Relaxed structures: amorphous SiO2/HfO2 with an oxide layer of 75% Ge and 25% Sn

Each slab has the added oxide between SiO2 below and HfO2 above. Learned potentials melted, quenched and relaxed it. DFT then relaxed only its middle, for up to 12 steps.

A slab (Ge6Hf24O112Si24Sn2), relaxed in r2SCAN:
168
Lattice="10.5 0 0 0 10.5 0 0 0 29" pbc="T T F"
O 8.543 4.627 5.248
O 1.223 1.496 5.279
O 0.797 4.043 5.272
O 10.306 6.548 5.27
O 5.775 4.204 5.509
O 3.434 2.932 5.564
O 0.224 9.252 5.608
Si 10.056 5 5.753
Si 1.808 2.898 5.888
Si 1.114 0.074 6.061
Si 7.151 4.893 6.072
O 6.842 6.506 6.104
O 2.092 7.518 6.1
O 2.669 10.062 6.114
Si 0.482 7.724 6.152
O 4.549 8.046 6.41
Si 4.738 3.371 6.466
Si 3.081 8.616 6.748
Si 5.918 7.465 7.041
O 5.706 2.26 7.237
O 0.391 0.531 7.429
O 10.038 4.964 7.384
O 1.788 3.089 7.526
O 7.397 4.171 7.519
O 6.677 8.809 7.523
O 8.363 1.619 7.614
O 4.088 4.281 7.663
O 0.072 7.45 7.728
Si 7.131 2.637 8.004
Si 9.507 0.617 8.236
O 5.611 6.534 8.334
O 2.691 8.867 8.313
O 8.942 9.605 8.341
Si 2.647 4.184 8.398
O 1.87 5.605 8.388
Si 0.286 5.98 8.408
Si 7.537 9.067 8.869
O 7.047 2.699 9.617
O 7.503 7.676 9.696
Si 2.426 9.664 9.749
O 2.38 0.811 9.812
O 3.043 3.475 9.789
Si 6.277 6.611 9.808
O 9.443 0.996 9.855
O 10.259 5.553 9.861
O 7.065 10.235 9.9
O 6.917 5.239 10.268
O 0.982 9.153 10.306
O 0.695 2.925 10.403
Si 2.209 2.293 10.536
Si 8.331 0.253 10.814
Si 7.362 3.802 10.776
O 3.562 9.126 10.769
Si 10.419 4.268 10.884
O 5.149 7.033 10.869
O 8.918 3.807 11.213
O 9.073 9.414 11.403
Si 3.95 7.801 11.62
Si 0.097 8.918 11.637
O 2.659 6.821 11.759
O 7.723 0.99 12.094
O 2.683 2.258 12.058
O 6.484 3.433 12.069
O 0.779 4.863 12.123
O 0.092 7.363 12.077
Si 1.294 6.351 12.513
O 0.689 9.766 12.9
Ge 6.603 1.973 13.002
O 4.528 8.243 13.065
O 4.999 1.338 13.287
Ge 3.643 2.472 13.502
O 4.383 4.09 13.637
O 1.596 6.379 14.086
Sn 7.38 8.584 14.163
O 6.86 5.621 14.343
O 10.475 1.328 14.535
O 7.28 2.311 14.537
Ge 0.003 10.06 14.474
O 8.63 10.153 14.638
O 2.555 1.958 14.747
Si 5.297 4.992 14.676
Si 4.348 7.968 14.668
O 4.45 6.361 14.869
O 9.71 5.35 14.955
O 3.025 8.648 15.197
O 5.693 8.703 15.325
Ge 0.966 2.454 15.54
Ge 0.853 5.696 15.497
Ge 8.15 5.875 15.539
O 8.475 7.618 15.508
O 1.689 4.134 15.749
Sn 8.442 1.456 15.837
O 0.436 9.061 15.802
O 5.637 4.079 15.919
O 9.753 3.01 16.13
O 1.179 6.751 16.844
Hf 2.327 8.598 17.085
O 9.597 0.514 17.154
O 1.332 1.87 17.195
O 7.882 5.31 17.211
O 7.223 10.354 17.328
O 4.128 7.554 17.367
O 7.446 2.567 17.501
O 3.953 2.392 17.578
Hf 9.086 9.072 17.622
O 3.807 10.063 17.604
O 7.366 7.913 17.706
Hf 5.535 3.599 17.83
O 3.894 4.893 17.759
Hf 5.598 8.916 17.832
Hf 2.321 3.609 18.017
Hf 9.131 3.725 18.013
O 0.452 4.569 17.954
O 0.725 9.535 18.072
O 9.47 7.428 18.836
Hf 0.491 0.888 18.936
Hf 7.438 1.049 19.047
O 2.191 7.493 18.998
Hf 3.912 0.985 19.057
Hf 0.594 6.273 19.085
Hf 3.931 6.4 19.075
Hf 7.467 6.455 19.104
O 9.318 2.178 19.243
O 5.72 2.135 19.317
O 5.956 4.948 19.36
O 5.646 7.498 19.393
O 2.151 2.222 19.46
O 9.034 10.076 19.465
O 5.706 10.155 19.485
O 2.256 4.982 19.617
O 9.032 5.023 19.588
O 2.188 10.298 19.623
O 0.436 0.84 21.196
O 3.943 0.837 21.191
O 7.448 0.837 21.191
O 0.446 6.092 21.205
O 3.952 6.092 21.196
O 7.447 6.09 21.2
O 0.443 3.566 21.394
O 3.946 3.563 21.382
O 7.446 3.562 21.391
O 0.441 8.812 21.397
O 3.942 8.811 21.39
O 7.446 8.809 21.392
Hf 2.197 4.682 21.68
Hf 5.696 4.681 21.679
Hf 9.194 4.682 21.686
Hf 2.192 9.929 21.679
Hf 5.695 9.925 21.674
Hf 9.192 9.929 21.68
Hf 0.442 2.094 22.781
Hf 3.944 2.094 22.773
Hf 7.443 2.089 22.777
Hf 0.443 7.345 22.79
Hf 3.945 7.343 22.783
Hf 7.444 7.342 22.787
O 2.192 0.802 23.147
O 5.695 0.798 23.143
O 9.19 0.799 23.154
O 2.197 3.242 23.203
O 5.691 3.24 23.203
O 9.192 3.241 23.21
O 5.695 6.048 23.156
O 9.193 6.049 23.162
O 2.202 6.05 23.155
O 2.193 8.493 23.211
O 5.694 8.491 23.206
O 9.192 8.493 23.215

A slab (Ge6Hf24O112Si24Sn2), relaxed in r2SCAN:
168
Lattice="10.5 0 0 0 10.5 0 0 0 29" pbc="T T F"
O 4.267 8.167 5.12
O 4.216 2.88 5.249
O 5.078 5.465 5.174
O 3.462 0.288 5.363
O 1.594 2.156 5.642
O 9.48 2.924 5.56
O 6.843 3.628 5.613
Si 5.203 6.975 5.799
O 1.657 8.867 5.759
Si 3.172 1.799 5.919
Si 5.261 3.991 5.874
O 6.788 7.422 5.902
Si 3.259 9.254 5.87
O 10.28 0.239 5.995
O 8.656 5.58 6.083
O 9.494 8.159 6.131
Si 0.085 1.847 6.192
Si 8.335 3.964 6.187
Si 0.212 9.227 6.483
Si 8.275 7.118 6.563
O 4.516 6.729 7.239
O 3.715 9.208 7.441
O 3.427 1.845 7.53
O 4.916 3.97 7.486
O 0.013 2.103 7.793
O 8.313 3.641 7.768
O 0.502 9.185 8.101
O 8.092 7.309 8.184
Si 3.869 7.798 8.239
Si 4.4 2.756 8.459
O 10.17 5.726 8.49
O 1.93 4.435 8.581
Si 9.313 2.744 8.661
O 2.362 7.375 8.667
O 5.733 1.923 8.854
O 8.38 1.546 9.281
Si 9.186 6.742 9.29
Si 1.163 8.399 9.336
Si 0.553 4.711 9.396
O 4.837 7.997 9.531
O 10.051 3.518 9.843
Si 6.926 1.897 9.913
O 3.959 3.281 9.941
O 10.303 7.732 9.978
Sn 2.989 4.93 10.226
O 5.919 5.689 10.249
O 8.44 5.887 10.436
O 1.875 9.371 10.418
O 7.169 3.407 10.475
O 1.137 5.202 10.841
Si 5.139 7.006 10.781
O 6.452 0.744 10.948
Si 7.198 4.947 10.903
O 3.71 6.402 11.246
O 3.732 0.556 11.339
O 1.063 1.138 11.606
Si 2.214 10.481 11.58
Si 5.221 0.679 12.007
O 5.941 7.669 12.004
O 7.127 4.951 12.529
O 5.511 2.033 12.875
O 2.227 9.769 13.049
O 5.416 9.943 13.022
O 8.687 2.581 13.098
O 9.798 5.17 13.148
Sn 10.453 1.709 13.153
O 2.03 5.652 13.261
Si 5.566 8.393 13.423
Ge 8.355 4.264 13.544
O 1.09 3.212 13.674
Si 0.747 4.785 13.718
O 4.193 7.705 13.953
O 10.385 10.451 14.015
Si 1.303 9.739 14.397
Ge 5.487 1.928 14.612
O 6.62 8.298 14.644
Hf 2.647 6.839 14.653
O 3.954 1.155 14.753
O 1.245 8.179 14.848
O 5.534 3.573 15.133
O 7.915 4.591 15.215
O 0.664 5.261 15.326
O 6.811 0.984 15.396
O 1.873 0.024 15.695
O 9.402 1.899 15.85
Si 6.517 4.47 16.059
O 3.118 5.534 16.234
Ge 3.483 0.424 16.29
Si 8.173 0.958 16.286
O 5.744 5.846 16.406
Ge 1.699 4.503 16.504
Hf 6.627 8.861 16.536
O 4.492 9.435 16.451
O 8.5 9.847 16.473
O 1.382 2.834 16.733
O 4.441 1.801 17.084
O 6.74 3.805 17.531
Hf 10.153 2.322 17.738
O 8.156 1.403 17.895
O 7.982 7.88 17.91
Hf 4.482 5.979 17.978
O 5.588 7.733 18.048
O 6.203 10.319 18.005
O 2.912 0.184 18.12
O 0.128 0.414 18.141
O 1.215 5.069 18.107
O 3.126 7.573 18.194
O 9.245 4.191 18.335
O 0.014 7.267 18.344
Hf 9.618 9.113 18.301
O 3.738 4.056 18.4
Hf 4.393 9.273 18.627
Ge 4.423 2.452 18.66
Ge 10.012 5.668 18.955
Hf 7.375 3.99 19.42
O 6.008 5.666 19.438
O 0.824 2.461 19.496
Hf 1.629 0.467 19.625
Hf 7.146 0.608 19.621
O 5.903 2.347 19.593
Hf 6.943 7.538 19.636
Hf 2.071 4.098 19.737
Hf 1.792 7.465 19.713
O 0.633 9.178 19.783
O 8.474 9.433 19.942
O 3.264 2.171 20.032
O 8.497 5.912 20
O 3.222 5.859 20.123
O 5.841 9.227 20.14
O 8.378 2.297 20.173
O 3.081 9.27 20.197
O 0.654 5.67 20.312
O 2.058 0.545 21.771
O 7.308 0.542 21.771
O 2.058 4.043 21.772
O 7.306 4.044 21.773
O 2.058 7.544 21.77
O 7.308 7.54 21.77
O 4.586 0.544 21.972
O 9.838 0.54 21.971
O 4.586 4.046 21.971
O 9.836 4.038 21.972
O 4.587 7.544 21.969
O 9.837 7.541 21.968
Hf 3.475 2.295 22.255
Hf 8.725 2.289 22.256
Hf 3.475 5.795 22.256
Hf 8.726 5.79 22.255
Hf 3.475 9.293 22.256
Hf 8.726 9.292 22.255
Hf 0.814 0.539 23.358
Hf 6.061 0.542 23.358
Hf 0.812 4.038 23.358
Hf 6.06 4.044 23.359
Hf 0.811 7.54 23.357
Hf 6.063 7.542 23.357
O 2.109 2.291 23.728
O 7.356 2.291 23.727
O 2.11 5.793 23.729
O 7.36 5.795 23.73
O 2.109 9.291 23.728
O 7.358 9.295 23.727
O 4.915 2.296 23.784
O 10.168 2.289 23.783
O 4.918 5.796 23.782
O 10.169 5.79 23.78
O 4.917 9.292 23.782
O 10.168 9.29 23.782

A slab (Ge6Hf24O112Si24Sn2), relaxed in r2SCAN:
168
Lattice="10.5 0 0 0 10.5 0 0 0 29" pbc="T T F"
O 6.141 0.869 5.163
O 5.346 5.989 5.341
O 4.824 8.987 5.284
O 8.602 1.873 5.45
O 6.362 3.542 5.39
O 3.577 0.885 5.783
Si 7.016 2.098 5.79
Si 4.957 0.007 5.891
O 0.947 1.643 5.924
O 10.083 3.88 5.913
O 1.465 5.712 6.017
O 9.335 6.486 5.974
Si 5.143 7.518 5.951
Si 9.977 2.309 6.259
Si 5.979 4.816 6.319
O 6.708 7.78 6.431
Si 10.425 5.354 6.469
Si 2.174 0.802 6.604
O 1.809 9.721 6.576
Si 7.979 6.825 6.849
O 3.753 7.246 6.814
O 7.331 5.355 7.039
Si 2.366 6.455 7.168
O 6.782 2.084 7.402
O 5.356 10.391 7.489
O 5.014 4.557 7.6
O 1.222 7.476 7.713
O 9.706 1.882 7.805
Si 1.21 9.049 7.923
O 10.347 5.186 8.085
O 2.41 1.189 8.2
O 8.545 7.534 8.169
O 10.334 9.829 8.198
Si 6.513 0.741 8.26
O 2.702 5.34 8.295
O 7.905 10.429 8.278
Si 9.359 0.531 8.639
Si 4.13 4.897 8.916
O 2.253 9.297 9.16
Si 2.422 0.351 9.579
Si 0.352 4.957 9.63
O 5.012 6.016 9.723
Si 8.305 7.73 9.729
O 6.164 1.182 9.793
O 1.238 3.612 9.936
O 3.758 3.81 10.067
O 1.201 6.279 10.093
O 9.248 0.843 10.215
O 3.719 0.802 10.327
O 7.757 6.324 10.343
O 9.762 8.123 10.339
O 7.244 8.825 10.257
O 1.234 0.675 10.58
O 9.733 4.734 10.801
Si 5.143 0.855 11.009
Si 2.431 3.707 11.047
Si 4.963 6.332 11.322
Si 10.353 0.675 11.368
Si 2.009 6.52 11.478
O 3.524 7.049 11.48
O 5.323 9.879 11.607
Ge 8.662 5.735 11.714
Si 6.55 8.866 11.73
Si 10.206 8.213 11.906
O 2.159 4.995 12.028
O 5.987 7.367 12.026
O 2.604 2.539 12.13
O 5.205 4.941 12.168
O 1.192 7.677 12.236
O 5.09 1.873 12.297
O 10.184 9.798 12.254
O 10.309 1.867 12.43
O 9.227 7.13 12.637
O 7.887 4.805 12.944
O 7.503 9.366 12.9
Si 3.715 2.055 13.201
Ge 6.272 4.693 13.536
O 3.265 0.617 13.764
Sn 10.458 1.322 14.283
O 3.807 3.133 14.416
O 2.976 8.345 14.524
O 8.54 1.056 14.59
O 6.378 3.346 14.627
O 5.332 5.623 14.79
Hf 7.329 9.733 14.851
Ge 2.562 9.984 14.903
O 0.831 10.205 14.913
O 5.837 8.479 15.131
O 0.952 2.769 15.15
Hf 4.327 7.38 15.527
Ge 4.255 4.316 15.603
O 3.014 5.582 15.785
Hf 7.672 2.455 15.879
O 9.025 3.979 15.874
O 8.596 8.806 15.967
O 6.543 0.594 16.128
Ge 0.024 3.358 16.52
O 3.184 10.177 16.506
O 9.572 1.835 17.007
O 4.505 4.226 17.327
O 4.262 7.167 17.543
O 1.107 4.182 17.646
Ge 8.221 8.248 17.573
O 6.962 2.582 17.707
O 8.139 6.535 17.704
O 1.285 6.939 17.752
Hf 2.737 5.668 17.887
O 1.333 1.647 17.971
O 4.534 1.702 17.968
Hf 6.219 0.439 18.146
O 6.648 8.874 18.113
Hf 2.985 0.451 18.319
Sn 10.162 0.37 18.369
O 9.676 8.88 18.413
O 8.162 0.545 18.751
O 1.369 9.814 19.03
O 4.544 9.847 19.07
O 9.358 4.094 19.205
Hf 4.862 3.198 19.312
Hf 8.088 2.561 19.434
O 2.992 4.291 19.427
Hf 0.898 7.883 19.384
Hf 4.86 7.924 19.367
Hf 1.306 3.044 19.471
Hf 8.129 5.684 19.462
O 6.647 4.196 19.622
O 2.938 7.081 19.804
O 10.084 1.696 19.94
O 6.206 1.634 19.968
O 2.875 1.787 19.979
O 9.86 6.723 20.003
O 6.4 6.833 19.971
O 1.147 2.913 21.602
O 4.641 2.915 21.6
O 8.149 2.912 21.599
O 1.146 8.162 21.597
O 4.641 8.164 21.597
O 8.149 8.162 21.595
O 1.15 0.386 21.792
O 4.649 0.389 21.791
O 8.15 0.387 21.793
O 1.152 5.634 21.793
O 4.649 5.638 21.792
O 8.151 5.636 21.787
Hf 2.899 1.506 22.085
Hf 6.4 1.504 22.083
Hf 9.901 1.504 22.085
Hf 2.899 6.755 22.084
Hf 6.401 6.754 22.078
Hf 9.902 6.753 22.08
Hf 1.15 4.169 23.186
Hf 4.649 4.172 23.183
Hf 8.151 4.17 23.18
Hf 1.149 9.417 23.182
Hf 4.648 9.421 23.181
Hf 8.15 9.416 23.18
O 6.399 8.128 23.546
O 9.899 8.125 23.549
O 2.9 0.07 23.611
O 6.399 0.068 23.61
O 9.9 0.067 23.612
O 2.898 2.879 23.557
O 6.398 2.88 23.551
O 9.9 2.877 23.555
O 2.902 5.321 23.613
O 6.402 5.32 23.607
O 9.899 5.319 23.609
O 2.897 8.129 23.553

A slab (Ge6Hf24O112Si24Sn2), relaxed in r2SCAN:
168
Lattice="10.5 0 0 0 10.5 0 0 0 29" pbc="T T F"
O 1.266 4.502 5.146
O 9.204 5.132 5.323
O 0.423 7.21 5.255
O 2.024 1.841 5.472
O 6.231 4.824 5.511
O 1.295 9.807 5.539
O 7.524 7.031 5.58
Si 0.225 5.643 5.711
O 9.134 9.117 5.694
O 6.347 9.361 5.661
O 3.734 3.728 5.855
Si 7.704 5.474 5.918
Si 2.143 3.384 5.975
Si 0.193 8.676 5.979
Si 7.675 8.526 6.141
O 3.873 10.435 6.063
Si 2.305 0.413 6.205
Si 4.957 4.532 6.54
Si 5.14 9.681 6.736
O 4.251 5.845 7.178
O 0.579 5.734 7.304
O 1.551 3.405 7.517
O 7.866 5.01 7.466
O 4.654 8.32 7.475
O 0.396 8.59 7.571
O 2.048 0.667 7.789
O 5.615 3.677 7.756
O 7.579 8.41 7.767
O 5.914 10.472 7.938
O 7.849 2.363 8.205
Si 7.139 3.821 8.285
Si 4.088 7.032 8.265
Si 1.022 4.642 8.429
O 2.556 7.418 8.616
Si 7.001 9.549 8.761
Si 1.189 8.236 8.919
O 10.006 4.609 9.129
O 8.101 0.08 9.282
Si 1.98 0.617 9.396
O 4.961 6.501 9.478
Si 7.8 1.615 9.666
O 1.953 4.957 9.71
O 1.54 9.597 9.71
O 7.396 4.388 9.777
O 3.427 0.946 10.098
O 0.941 1.626 10.108
O 6.605 8.685 10.079
Si 8.837 5.084 10.15
O 0.725 7.228 10.152
O 6.368 2.058 10.352
O 8.372 6.632 10.463
O 8.837 1.929 10.811
Si 1.687 6.092 10.906
Si 4.787 5.99 10.999
O 5.107 4.418 11.168
Si 7.251 7.629 11.152
O 3.24 6.35 11.38
O 9.317 4.322 11.46
Si 5.933 3.076 11.576
Si 3.792 1.025 11.663
Sn 10.391 1.258 11.733
O 5.959 6.817 11.774
O 10.3 9.862 12.072
O 4.484 10.104 12.068
O 4.737 2.181 12.242
O 0.886 5.676 12.246
O 7.884 8.439 12.397
O 2.382 1.14 12.546
O 7.14 3.39 12.638
Si 8.732 3.739 12.831
O 9.682 2.414 13.28
Ge 9.332 8.979 13.255
O 3.679 7.887 13.523
Si 10.479 5.938 13.619
Ge 4.537 9.395 13.621
O 10.185 7.522 13.657
O 9.109 5.011 13.771
Si 2.311 1.2 14.198
O 6.026 9.566 14.487
O 8.913 10.083 14.525
O 0.916 0.611 14.622
O 3.343 10.374 14.702
O 2.736 2.598 14.764
Ge 4.179 6.755 14.781
O 0.863 5.458 14.865
O 5.902 6.795 14.89
O 3.58 5.211 14.976
Hf 9.674 1.216 15.482
Ge 6.64 8.269 15.534
O 7.936 2.201 15.626
Hf 1.997 4.195 15.821
O 8.181 7.624 15.869
O 3.998 8.06 16.122
O 0.375 2.832 16.189
O 1.277 8.541 16.178
Ge 2.741 9.372 16.189
O 5.079 2.793 16.359
Ge 6.743 2.468 16.8
O 6.265 8.742 17.268
O 3.041 0.129 17.426
O 9.91 0.658 17.452
O 2.187 5.589 17.455
O 6.17 1.011 17.73
O 2.488 3.025 17.681
O 9.787 6.034 17.735
O 6.253 6.24 17.838
O 9.72 8.553 17.792
Hf 4.206 1.988 17.948
Hf 8.148 7.303 17.868
Hf 0.893 7.417 17.934
O 7.015 3.602 18.083
Hf 4.721 7.559 18.141
Hf 0.536 2.273 18.176
O 2.804 8.091 18.307
O 9.376 3.135 18.646
O 4.482 3.61 19.178
Hf 2.692 4.7 19.213
Hf 9.678 9.992 19.208
Hf 6.168 4.847 19.263
O 7.859 8.774 19.339
Hf 6.419 10.209 19.265
Sn 9.87 4.86 19.372
Hf 2.72 9.806 19.412
O 0.901 8.87 19.516
O 4.774 8.933 19.516
O 1.081 0.847 19.627
O 4.382 0.887 19.705
O 1.085 3.652 19.68
O 8.046 5.89 19.711
O 4.416 6.122 19.658
O 1.026 6.188 19.744
O 8.06 0.782 19.806
O 2.768 4.968 21.4
O 6.272 4.959 21.403
O 9.768 4.963 21.4
O 2.763 10.214 21.399
O 6.27 10.21 21.405
O 9.76 10.213 21.403
O 2.769 2.238 21.601
O 6.269 2.235 21.608
O 9.767 2.238 21.604
O 2.767 7.49 21.585
O 6.266 7.484 21.593
O 9.764 7.488 21.589
Hf 1.016 1.124 21.889
Hf 4.516 1.124 21.895
Hf 8.018 1.121 21.896
Hf 1.015 6.373 21.878
Hf 4.514 6.371 21.883
Hf 8.016 6.369 21.883
Hf 2.769 3.71 22.985
Hf 6.27 3.706 22.99
Hf 9.77 3.709 22.988
Hf 2.765 8.954 22.979
Hf 6.267 8.951 22.983
Hf 9.765 8.952 22.982
O 1.02 2.558 23.416
O 4.518 2.558 23.422
O 8.02 2.556 23.424
O 1.018 4.998 23.351
O 4.516 4.997 23.355
O 8.02 4.996 23.358
O 1.016 7.802 23.405
O 4.513 7.802 23.409
O 8.015 7.8 23.41
O 1.012 10.243 23.354
O 4.511 10.242 23.357
O 8.014 10.24 23.363

A slab (Ge6Hf24O112Si24Sn2), relaxed in r2SCAN:
168
Lattice="10.5 0 0 0 10.5 0 0 0 29" pbc="T T F"
O 4.432 2.27 5.052
O 1.666 3.479 5.169
O 6.175 0.134 5.338
O 9.395 3.806 5.396
O 7.003 2.709 5.47
O 8.606 9.774 5.721
Si 5.783 1.675 5.779
Si 3.135 2.977 5.785
O 7.207 5.324 6.012
O 6.801 7.912 5.994
O 0.163 8.031 6.044
Si 0.353 3.848 6.121
Si 7.929 3.869 6.123
Si 7.053 9.508 6.164
O 0.58 0.2 6.278
O 3.737 4.37 6.35
O 2.503 6.864 6.497
Si 10.016 9.482 6.461
O 0.433 5.36 6.737
O 2.725 1.775 6.791
Si 6.63 6.561 6.899
Si 0.928 6.899 6.95
Si 3.577 5.791 7.096
O 5.041 6.431 7.188
Si 1.262 1.297 7.28
O 0.365 2.667 7.267
O 5.627 1.62 7.414
O 8.175 3.65 7.71
O 6.676 9.743 7.737
O 9.646 9.429 8.029
O 7.392 6.573 8.344
Si 6.426 0.661 8.472
O 2.892 5.455 8.528
O 0.65 7.372 8.505
O 1.536 0.612 8.709
O 7.923 1.244 8.734
Si 7.928 2.868 9.059
Si 10.242 8.503 9.23
O 6.524 3.472 9.671
O 5.574 0.493 9.77
O 1.13 3.989 9.777
Si 7.716 6.988 9.871
Si 2.49 4.846 10.039
O 9.071 3.31 10.057
O 9.127 7.69 10.051
O 5.113 5.831 10.168
Si 1.17 0.399 10.263
O 4.021 8.449 10.306
O 0.457 9.445 10.331
O 6.574 8.011 10.383
Si 0.033 3.21 10.675
Si 6.256 4.732 10.665
Si 5.127 7.37 10.748
O 0.279 1.617 10.816
O 3.458 3.674 10.78
O 7.597 5.64 10.797
Sn 4.301 10.312 11.004
O 2.502 0.458 11.13
O 2.167 5.966 11.213
O 4.927 1.521 12.022
Si 4.409 3.075 11.96
O 5.696 4.069 12.04
O 10.483 3.949 12.107
O 5.08 7.208 12.368
Si 1.77 6.347 12.783
O 4.325 9.705 12.922
O 0.224 6.797 13.072
O 8.71 2.414 13.228
O 2.646 7.659 13.241
Si 4.168 8.13 13.326
O 3.769 2.864 13.469
O 6.586 0.068 13.646
Si 9.926 3.48 13.558
O 2.214 5.177 13.788
Ge 7.721 1.356 14.136
Hf 4.708 0.984 14.264
O 0.64 2.665 14.256
O 8.149 7.525 14.289
O 9.348 4.772 14.363
Ge 9.616 6.53 14.428
Sn 2.358 3.469 14.707
O 4.92 8.099 14.775
O 8.6 0.051 14.944
O 3.041 0.192 14.943
O 6.506 2.335 15.008
Hf 7.152 8.939 15.21
O 0.669 9.92 15.837
O 3.739 2.506 15.982
O 10.24 6.896 16.018
O 5.73 0.157 16.107
Si 2.247 10.031 16.172
O 3.73 5.939 16.265
Ge 9.664 0.091 16.449
O 9.495 1.889 16.488
O 1.695 3.966 16.529
Ge 4.346 7.623 16.472
O 2.82 8.535 16.456
O 8.635 8.981 16.693
O 6.144 7.81 16.762
Hf 6.269 1.814 17.026
Ge 2.44 5.362 17.275
O 2.449 0.374 17.577
Hf 9.849 7.651 17.836
Hf 2.848 2.434 17.879
O 7.65 0.968 18.101
O 1.206 6.313 18.078
O 8.269 6.369 18.094
O 9.981 0.044 18.25
O 4.776 1.827 18.336
O 4.199 7.513 18.335
Hf 9.444 2.318 18.443
O 7.741 3.559 18.521
O 1.001 2.119 18.582
Hf 6.667 7.68 18.749
O 2.789 4.374 18.755
O 1.049 8.687 18.817
Ge 2.685 7.999 19.175
O 8.432 8.575 19.284
O 6.04 9.456 19.407
Hf 1.215 0.236 19.52
O 10.033 3.991 19.562
Hf 8.253 5.121 19.687
Hf 7.995 10.436 19.808
Hf 4.678 0.396 19.873
Hf 1.086 5.204 19.9
O 3.085 9.526 19.914
O 2.874 1.466 20.155
O 6.582 6.344 20.171
O 9.978 6.441 20.164
O 9.708 1.179 20.281
O 2.565 6.681 20.311
O 6.435 1.244 20.394
O 1.124 0.056 21.923
O 4.626 0.06 21.923
O 8.132 0.056 21.924
O 1.123 5.306 21.924
O 4.622 5.309 21.922
O 8.132 5.307 21.924
O 1.124 2.584 22.119
O 4.621 2.587 22.116
O 8.121 2.585 22.121
O 1.12 7.834 22.123
O 4.62 7.836 22.119
O 8.118 7.833 22.122
Hf 2.872 1.473 22.406
Hf 6.37 1.475 22.408
Hf 9.873 1.471 22.407
Hf 2.869 6.724 22.408
Hf 6.369 6.723 22.41
Hf 9.87 6.721 22.41
Hf 1.123 4.058 23.508
Hf 4.621 4.059 23.507
Hf 8.124 4.058 23.508
Hf 1.121 9.309 23.509
Hf 4.621 9.309 23.508
Hf 8.121 9.308 23.508
O 2.871 0.104 23.879
O 6.373 0.103 23.878
O 9.873 0.102 23.881
O 2.873 2.912 23.933
O 6.369 2.913 23.932
O 9.873 2.912 23.93
O 2.871 5.354 23.881
O 6.372 5.352 23.878
O 9.874 5.353 23.883
O 2.872 8.164 23.934
O 6.367 8.162 23.936
O 9.869 8.161 23.933
